Relaxed structures: amorphous Ge34Se39Te27

A learned potential made each cell by melting and quenching, and DFT then relaxed it at 0 K.

A cell of the glass, with its volume free (Ge34Se39Te27), relaxed in r2SCAN+rVV10:
100
Lattice="14.7026 0 0 0 14.7026 0 0 0 14.7026" pbc="T T T"
Se 14.332 0.274 0.169
Ge 2.576 3.41 0.166
Se 3.514 9.082 0.158
Te 11.034 7.506 0.338
Ge 8.341 13.835 0.459
Se 0.436 6.86 0.663
Ge 2.846 6.933 0.927
Ge 11.331 11.076 1.311
Te 2.789 12.819 1.3
Ge 1.835 10.388 1.359
Te 10.814 13.811 1.485
Se 11.552 5.413 1.689
Se 7.687 6.288 1.982
Te 8.803 10.376 2.079
Se 8.966 2.658 2.284
Te 6.905 14.369 2.542
Te 1.679 3.372 2.583
Ge 9.465 4.937 2.789
Se 3.69 6.873 3.123
Se 5.758 3.387 3.307
Se 1.389 9.658 3.523
Se 12.678 11.283 3.488
Ge 3.738 4.55 3.63
Ge 13.699 8.847 3.633
Ge 7.93 12.25 3.682
Te 0.109 14.489 4.124
Se 11.978 2.245 4.231
Ge 4.664 1.636 4.785
Se 3.343 12.719 4.822
Se 13.399 5.675 4.969
Te 9.883 8.711 5.048
Se 9.747 13.137 4.978
Ge 10.925 11.077 5.131
Se 9.448 5.07 5.186
Te 6.42 10.828 5.2
Ge 11.637 4.141 5.588
Se 6.529 0.17 5.744
Ge 13.638 1.406 5.809
Ge 1.694 13.881 6.044
Te 3.046 4.888 6.112
Se 14.092 9.207 6.113
Se 6.414 7.259 6.224
Ge 5.248 12.93 6.167
Ge 13.532 7.056 6.901
Se 2.41 1.224 6.979
Se 3.421 9.458 6.98
Te 5.057 3.237 7.13
Se 12.487 14.376 7.109
Ge 14.52 3.386 7.249
Te 8.236 2.351 7.698
Ge 10.279 8.792 7.682
Te 11.778 11.068 7.68
Se 12.046 3.623 7.828
Ge 6.268 5.476 7.8
Ge 5.279 8.396 8.008
Te 0.789 12.365 8.019
Se 0.561 6.235 8.361
Se 11.733 7.047 8.423
Ge 3.095 11.231 8.536
Se 4.827 12.886 8.506
Te 9.521 12.551 8.629
Te 8.563 4.89 8.843
Se 6.788 9.81 9.137
Ge 8.399 7.974 9.163
Ge 12.761 0.422 9.319
Se 4.738 6.485 9.334
Ge 2.218 0.551 9.353
Te 7.062 0.835 9.75
Te 14.643 2.155 9.707
Ge 14.543 7.253 10.381
Te 14.003 9.75 10.425
Se 10.898 1.322 10.493
Te 3.168 2.988 10.587
Se 3.476 10.235 10.687
Se 13.259 13.277 10.732
Te 5.89 2.789 11.229
Te 9.597 12.065 11.295
Te 9.631 8.43 11.513
Se 1.926 6.955 11.679
Ge 11.259 14.072 11.813
Se 13.151 6.007 11.899
Se 1.898 13.357 12.133
Ge 3.91 0.78 12.244
Ge 1.434 9.584 12.165
Te 5.884 13.301 12.294
Te 7.3 7.954 12.913
Ge 3.73 11.786 12.858
Ge 0.414 5.822 13.211
Se 8.815 4.44 13.293
Se 0.693 3.489 13.388
Se 8.444 0.896 13.54
Ge 12.061 0.158 14.081
Te 7.455 11.635 14.087
Se 3.963 5.297 14.312
Ge 0.881 13.07 14.267
Se 11.904 2.508 14.389
Ge 8.678 6.476 14.53
Se 3.856 1.446 14.61
Te 14.353 10.773 14.621
Ge 9.56 2.684 14.699

A cell of the glass, with its volume free (Ge34Se39Te27), relaxed in r2SCAN+rVV10:
100
Lattice="14.6259 0 0 0 14.6259 0 0 0 14.6259" pbc="T T T"
Te 2.679 3.64 0.011
Se 2.658 14.363 0.072
Ge 11.497 4.066 0.293
Se 8.899 12.467 0.519
Se 0.04 6.798 0.672
Te 14.344 10.637 0.701
Te 12.453 12.613 0.721
Te 6.842 4.056 1.138
Se 3.976 7.029 1.083
Se 8.044 8.577 1.232
Ge 9.737 10.337 1.24
Se 5.072 12.222 1.19
Ge 5.43 1.763 1.356
Ge 2.017 5.711 1.448
Se 10.232 5.789 1.412
Se 13.147 3.37 1.874
Se 1.571 11.841 2.02
Ge 7.178 12.681 2.118
Ge 9.824 1.342 2.447
Te 0.496 0.735 2.742
Te 7.369 0.534 3.107
Se 0.157 8.608 3.416
Se 3.928 9.499 3.405
Te 10.914 10.251 3.535
Se 9.612 3.367 3.711
Se 1.714 4.999 3.702
Se 11.174 14.42 3.683
Ge 11.921 3.947 3.837
Ge 1.711 10.338 3.818
Se 7.247 11.175 3.921
Ge 9.53 7.982 3.977
Te 12.122 6.555 4.078
Ge 13.201 0.821 4.471
Se 6.059 6.839 4.542
Te 2.569 0.44 4.554
Ge 0.917 6.908 4.91
Ge 4.967 11.686 4.863
Ge 4.455 8.345 5.445
Te 5.755 2.886 5.532
Se 12.996 2.895 5.654
Se 1.591 11.049 6.071
Ge 1.308 13.435 6.137
Se 13.585 6.346 6.181
Se 13.571 13.82 6.159
Ge 6.473 5.284 6.32
Te 5.379 14.137 6.539
Te 8.684 8.371 6.642
Se 5.28 10.099 6.805
Te 2.49 7.444 6.858
Te 12.337 10.196 6.948
Te 8.727 12.032 6.863
Te 8.981 5.456 6.977
Te 8.899 2.237 7.241
Te 2.017 3.053 7.772
Ge 4.584 3.186 7.872
Ge 6.967 0.702 8.24
Ge 11.845 0.853 8.22
Se 5.182 5.456 8.317
Ge 10.581 8.984 8.358
Se 1.955 13.457 8.442
Ge 6.46 12.029 8.486
Te 14.153 10.226 8.993
Ge 9.832 12.486 9.117
Ge 1.467 1.012 9.272
Se 0.627 5.998 9.476
Te 11.414 6.848 9.526
Se 11.962 13.318 9.514
Se 7.076 7.738 9.61
Se 5.562 1.982 9.676
Te 10.123 2.392 9.706
Te 13.72 1.872 9.913
Ge 13.795 7.819 9.899
Se 2.773 9.742 10.199
Ge 7.263 10.061 10.28
Se 9.92 10.349 10.313
Te 7.86 13.825 10.287
Se 2.704 1.245 11.288
Ge 2.024 5.565 11.493
Se 4.785 12.587 11.826
Ge 6.931 7.337 11.943
Se 0.717 12.48 11.912
Ge 2.199 8.18 11.956
Ge 2.8 11.278 12.035
Se 5.144 5.744 12.218
Se 14.19 8.407 12.21
Ge 12.317 1.025 12.331
Te 12.435 4.646 12.581
Se 6.768 9.586 12.63
Te 11.954 12.977 12.584
Se 8.837 6.113 12.655
Ge 1.325 0 12.767
Ge 0.005 6.064 13.03
Se 6.296 0.847 13.82
Se 14.252 1.237 13.828
Se 2.915 9.611 13.755
Ge 4.8 13.687 13.933
Te 11.238 9.442 13.956
Ge 9.622 7.451 14.425
Te 10.221 1.798 14.455
Ge 4.85 5.134 14.542

A cell of the glass, with its volume free (Ge34Se39Te27), relaxed in r2SCAN+rVV10:
100
Lattice="14.6761 0 0 0 14.6761 0 0 0 14.6761" pbc="T T T"
Ge 13.933 7.173 0.231
Ge 10.362 7.442 0.249
Se 8.431 6.027 0.289
Ge 7.984 10.668 0.489
Se 6.113 9.176 0.77
Se 2.304 9.824 0.85
Se 3.964 2.104 0.891
Ge 4.843 14.578 0.927
Se 10.075 9.67 1.085
Te 7.377 0.16 1.385
Te 0.786 1.755 1.512
Te 0.024 12.384 1.598
Se 12.039 6.624 1.67
Ge 7.101 7.286 1.779
Te 10.589 14.091 1.763
Ge 11.298 1.903 1.943
Se 5.346 5.665 1.947
Se 1.182 6.022 1.976
Te 7.321 12.288 2.438
Ge 1.65 8.259 2.55
Te 9.496 3.587 2.796
Ge 12.879 13.64 2.845
Te 3.578 13.406 2.923
Te 13.521 1.535 3.465
Se 14.402 9.324 3.659
Te 2.258 4.356 3.94
Ge 4.094 6.133 3.926
Te 8.364 7.538 4.031
Se 3.402 8.397 4.173
Ge 0.655 11.696 4.187
Ge 7.396 5.023 4.653
Se 12.563 4.703 4.803
Te 6.751 9.871 4.986
Te 12.678 12.202 4.988
Ge 4.709 14.344 5.105
Te 6.285 1.781 5.157
Ge 10.473 3.607 5.236
Ge 8.659 12.946 5.566
Se 10.611 1.273 5.707
Se 2.418 0.207 5.824
Ge 4.14 3.356 5.884
Se 9.058 10.538 5.865
Se 5.309 5.65 5.98
Ge 14.401 8.747 6.076
Se 12.09 8.285 6.42
Se 0.644 6.617 6.516
Te 5.995 12.449 6.46
Ge 13.004 6.084 6.693
Se 0.197 2.803 6.903
Te 8.906 4.831 6.853
Te 0.753 10.758 7.441
Ge 12.554 13.769 7.353
Ge 9.422 0.887 7.792
Ge 1.93 1.437 7.848
Se 10.055 13.238 7.879
Te 6.821 1.137 8.261
Te 3.922 2.945 8.536
Se 12.157 4.943 8.615
Te 13.086 11.45 8.66
Se 3.655 9.378 8.843
Ge 14.074 3.603 8.988
Se 9.934 7.792 9.018
Se 0.907 0.073 9.519
Se 7.432 10.54 9.455
Te 10.223 2.302 9.744
Te 4.269 13.042 9.683
Se 1.12 5 9.923
Te 6.103 6.464 9.869
Se 13.679 8.418 9.965
Ge 5.647 9.062 10.089
Ge 14.018 1.622 10.518
Ge 8.516 6.878 10.686
Ge 11.447 8.504 10.722
Ge 3.314 10.892 10.752
Te 7.546 0.546 11.086
Te 11.848 0.336 11.173
Ge 14.632 6.628 11.218
Se 10.951 10.773 11.283
Ge 8.604 10.459 11.526
Se 3.507 1.376 11.735
Se 9.706 5.158 11.796
Ge 5.143 14.322 11.782
Te 1.203 11.789 12.012
Se 4.894 9.801 12.218
Te 2.029 7.676 12.333
Se 0.317 2.586 12.487
Se 8.166 8.374 12.532
Ge 11.113 6.937 12.609
Se 13.139 5.628 12.855
Se 6.541 3.733 13.125
Ge 5.316 5.88 13.189
Se 7.997 12.046 13.194
Ge 4.379 2.849 13.327
Se 3.105 4.804 13.303
Te 13.312 13.592 13.346
Ge 0.881 9.68 13.504
Se 4.473 13.09 13.806
Se 13.285 9.422 14.027
Ge 13.842 1.316 14.121
Se 11.957 2.762 14.545

A cell of the glass, with its volume free (Ge34Se39Te27), relaxed in r2SCAN+rVV10:
100
Lattice="14.5995 0 0 0 14.5995 0 0 0 14.5995" pbc="T T T"
Ge 10.554 13.071 0.195
Se 2.722 9.768 0.422
Se 8.203 5.241 0.699
Se 13.752 1.041 0.913
Ge 12.161 6.375 0.94
Se 14.414 11.764 1.603
Se 14.013 7.75 1.698
Te 5.99 8.664 1.805
Ge 7.653 1.382 2.117
Te 4.843 4.401 2.088
Ge 2.284 5.344 2.21
Se 9.961 2.038 2.268
Ge 13.305 13.765 2.31
Te 7.099 13.462 2.46
Ge 9.369 4.301 2.566
Te 8.561 8.225 2.63
Se 10.988 13.27 2.552
Se 0.47 3.88 2.659
Se 3.112 14.348 2.834
Se 11.285 5.649 3.071
Ge 5.182 6.844 3.537
Te 2.604 7.543 3.506
Ge 6.39 2.83 3.716
Te 0.983 11.016 3.765
Ge 5.093 13.82 4.071
Se 14.127 0.057 4.349
Ge 1.569 13.453 4.416
Se 12.265 9.382 4.527
Se 7.99 4.391 4.559
Ge 0.04 4.179 4.984
Se 8.259 9.269 4.961
Se 4.898 11.617 5.011
Se 12.461 3.235 5.402
Se 14.412 6.525 5.352
Te 10.197 0.354 5.733
Te 5.624 1.246 5.656
Te 3.905 4.343 5.968
Te 6.202 7.707 6.144
Ge 10.51 9.111 6.132
Te 8.726 12.69 6.136
Ge 13.955 10.142 6.171
Te 1.731 2.763 6.377
Se 12.465 12.2 6.583
Te 10.365 6.477 6.685
Se 2.071 13.619 6.728
Ge 3.863 12.078 7.124
Ge 12.915 6.463 7.23
Te 3.347 6.742 7.255
Ge 12.836 2.921 7.732
Ge 10.379 11.253 7.765
Se 14.198 0.961 8.094
Ge 9.926 1.025 8.209
Te 2.864 9.997 8.288
Ge 12.931 13.529 8.546
Te 7.223 9.048 8.61
Te 5.583 13.248 8.626
Se 7.647 1.228 8.689
Se 13.831 4.823 8.718
Te 6.62 4.896 8.742
Te 13.327 8.563 8.687
Se 10.8 3.111 8.864
Ge 10.604 8.738 9.296
Ge 4.277 5.849 9.578
Te 10.711 13.745 9.833
Ge 4.963 9.864 9.879
Se 14.292 12.166 9.937
Se 2.613 0.039 10.345
Ge 7.316 2.945 10.308
Te 2.602 4.045 10.403
Se 10.016 6.577 10.618
Ge 6.276 11.836 10.813
Ge 7.47 7.26 10.865
Se 5.678 1.524 11.236
Ge 0.549 13.937 11.248
Te 4.28 7.787 11.349
Se 11.395 9.892 11.483
Se 13.671 1.16 11.653
Ge 8.992 11.039 11.785
Se 9.017 3.416 11.913
Ge 4.203 3.079 12.207
Te 13.571 6.306 12.263
Ge 11.315 7.665 12.305
Se 7.552 9.164 12.427
Se 0.299 9.233 12.553
Ge 3.276 14.292 12.63
Ge 2.454 10.512 12.686
Se 5.574 4.845 13.023
Te 5.308 12.833 13.159
Se 1.315 13.029 13.338
Ge 12.669 0.217 13.57
Se 10.328 0.548 13.596
Ge 7.486 3.572 13.748
Se 12.618 12.433 13.701
Se 2.971 1.796 13.792
Te 12.479 4.395 13.897
Te 2.162 5.794 14.233
Se 6.87 1.412 14.482
Ge 1.025 8.159 14.522
Te 8.762 11.328 14.455
Se 10.625 7.937 14.551

A cell of the glass, with its volume free (Ge34Se39Te27), relaxed in r2SCAN+rVV10:
100
Lattice="14.7814 0 0 0 14.7814 0 0 0 14.7814" pbc="T T T"
Te 3.608 7.118 0.202
Se 8.567 1.593 0.255
Te 2.138 0.075 0.492
Ge 2.722 12.207 0.529
Te 5.907 4.602 0.721
Te 0.552 3.076 0.855
Te 2.074 9.274 0.949
Ge 9.952 5.04 1.045
Te 14.486 7.179 1.771
Se 6.335 8.944 2.077
Te 4.987 12.013 2.091
Te 11.35 3.23 2.191
Ge 6.703 6.591 2.25
Ge 13.476 12.076 2.241
Se 2.57 3.78 2.283
Ge 13.626 4.618 2.294
Se 9.076 6.604 2.592
Te 11.392 10.743 2.649
Ge 1.12 14.214 2.732
Se 13.471 14.523 2.728
Ge 4.109 9.585 3.109
Te 0.972 11.691 3.512
Te 13.702 8.627 3.955
Se 5.266 6.127 4.143
Te 8.55 11.316 4.19
Se 5.727 1.984 4.255
Ge 1.807 2.797 4.315
Te 8.044 3.037 4.305
Te 10.483 0.243 4.65
Se 2.215 0.469 4.574
Te 14.089 3.365 4.604
Te 1.142 7.282 5.143
Ge 13.094 14.616 5.343
Ge 7.02 5.186 5.379
Se 8.751 6.705 5.826
Ge 9.998 12.732 5.819
Se 4.781 13.015 5.8
Te 12.522 12.021 6.143
Se 2.868 3.706 6.209
Ge 6.886 11.839 6.172
Se 11.05 3.611 6.279
Ge 4.99 2.643 6.435
Te 5.693 9.65 6.933
Ge 9.506 1.7 6.976
Ge 7.792 8.219 7.374
Se 1.317 10.699 7.411
Se 6.162 4.464 7.452
Ge 1.071 8.359 7.45
Ge 13.052 2.688 7.579
Se 8.422 13.001 7.624
Se 9.908 9.291 7.733
Ge 4.222 13.992 7.904
Te 1.667 14.574 7.942
Se 3.101 7.146 8.062
Se 5.498 1.201 8.237
Ge 10.41 5.136 8.305
Te 11.612 0.484 8.628
Se 13.888 7.678 8.659
Ge 14.352 11.866 8.655
Se 8.957 3.303 9.362
Se 1.391 3.913 9.409
Se 7.472 7.217 9.533
Se 12.531 4.22 9.623
Te 13.009 9.83 9.765
Se 5.236 12.94 9.833
Ge 9.335 8.661 9.937
Ge 2.31 6.014 9.966
Ge 11.006 2.479 10.208
Ge 1.631 14.512 10.558
Se 8.896 10.799 10.831
Se 10.969 7.27 10.957
Te 5.013 9.372 11.163
Se 8.864 14.52 11.209
Ge 3.791 11.651 11.289
Te 1.206 11.995 11.261
Se 3.447 0.993 11.436
Se 14.645 1.119 11.371
Te 1.042 7.779 11.438
Ge 1.708 2.652 11.45
Te 4.369 5.409 11.494
Se 12.403 13.061 11.556
Se 8.4 4.553 12.31
Se 11.493 2.14 12.508
Ge 3.451 7.729 12.469
Ge 7.007 13.48 12.531
Ge 10.792 14.653 12.483
Ge 9.635 6.522 12.771
Ge 9.059 10.151 13.105
Te 2.293 4.316 13.396
Se 7.951 8.065 13.443
Se 4.366 12.669 13.396
Ge 12.124 12.102 13.713
Se 11.316 9.879 13.755
Se 11.372 6.202 14.334
Te 6.324 0.504 14.45
Se 7.939 11.798 14.412
Ge 8.195 3.896 14.581
Ge 5.65 10.607 14.572
Se 10.808 13.821 14.709
Se 14.225 11.854 14.76

A cell of the glass, with its volume free (Ge34Se39Te27), relaxed in r2SCAN+rVV10:
100
Lattice="14.8489 0 0 0 14.8489 0 0 0 14.8489" pbc="T T T"
Te 7.446 11.919 0.02
Ge 2.721 2.6 0.072
Se 3.379 7.658 0.157
Se 3.199 12.634 0.299
Te 10.014 12.888 0.335
Se 0.881 1.145 0.381
Te 5.01 1.552 0.508
Se 6.687 6.838 0.666
Ge 1.214 8.189 0.997
Ge 10.987 9.568 1.342
Se 10.817 6.636 1.48
Ge 1.752 14.109 1.504
Ge 14.342 11.132 1.582
Se 2.832 4.323 1.701
Se 8.652 1.471 2.121
Ge 0.54 4.795 2.117
Se 1.619 10.248 2.138
Se 14.404 13.437 2.158
Ge 9.534 14.153 2.556
Ge 6.852 7.836 2.846
Se 7.35 10.14 2.788
Se 0.561 6.999 2.956
Se 12.7 10.131 2.951
Ge 9.531 9.298 3.446
Se 2.986 14.477 3.532
Se 14.492 3.278 3.67
Se 7.899 13.039 3.846
Se 8.742 7.081 4.046
Se 11.375 14.04 4.075
Se 10.685 3.521 4.223
Ge 8.693 2.278 4.332
Te 4.632 7.707 4.311
Te 4.25 10.368 4.647
Te 6.675 3.885 4.726
Ge 1.726 2.863 4.954
Se 0.017 12.049 5.299
Ge 9.785 12.691 5.252
Ge 1.477 13.94 5.28
Se 5.786 0.473 5.737
Te 10.208 10.236 5.837
Se 12.591 6.205 5.88
Ge 8.112 0.784 6.25
Te 0.108 1.065 6.271
Ge 10.958 4.551 6.335
Te 6.356 11.046 6.423
Te 1.322 8.837 6.539
Se 1.307 4.861 6.695
Ge 5.537 13.419 7.13
Ge 7.477 4.272 7.18
Te 2.956 13.086 7.249
Se 9.211 13.801 7.277
Ge 13.907 4.962 7.444
Se 9.263 5.808 7.415
Te 13.636 9.209 7.529
Ge 14.422 11.675 7.688
Te 12.322 2.905 7.83
Se 12.7 13.327 7.875
Se 8.349 2.249 8.167
Te 5.268 5.008 8.263
Te 2.999 7.993 8.55
Ge 1.225 0.028 8.793
Ge 5.566 1.597 8.895
Se 2.679 2.063 9.183
Ge 1.808 5.331 9.223
Ge 3.472 10.648 9.303
Se 6.021 13.982 9.348
Se 14.294 5.96 9.521
Se 6.767 8.483 9.512
Te 1.007 11.679 9.945
Ge 12.266 13.109 10.21
Ge 6.196 6.381 10.298
Te 12.128 10.497 10.611
Se 8.24 11.337 10.885
Te 10.135 14.422 10.893
Se 7.977 5.032 11.186
Se 5.793 2.201 11.334
Te 11.418 3.565 11.289
Ge 3.473 1.893 11.439
Te 14.052 14.522 11.53
Te 0.978 7.93 11.707
Ge 6.957 9.396 11.819
Te 4.291 10.502 11.99
Ge 11.917 1.099 12.051
Se 4.706 6.238 12.143
Se 2.861 14.584 12.15
Te 9.382 6.889 12.21
Te 10.132 10.704 12.474
Ge 3.358 8.152 12.656
Te 6.539 13.417 12.734
Se 2.339 3.538 12.754
Se 12.485 7.466 13.052
Ge 10.968 3.718 13.83
Ge 14.528 8.522 13.845
Te 13.914 11.057 13.89
Ge 4.418 14.309 13.933
Te 11.915 1.454 14.64
Ge 12.247 5.689 14.613
Se 8.742 3.9 14.654
Se 14.499 4.897 14.759
Ge 8.887 6.238 14.796
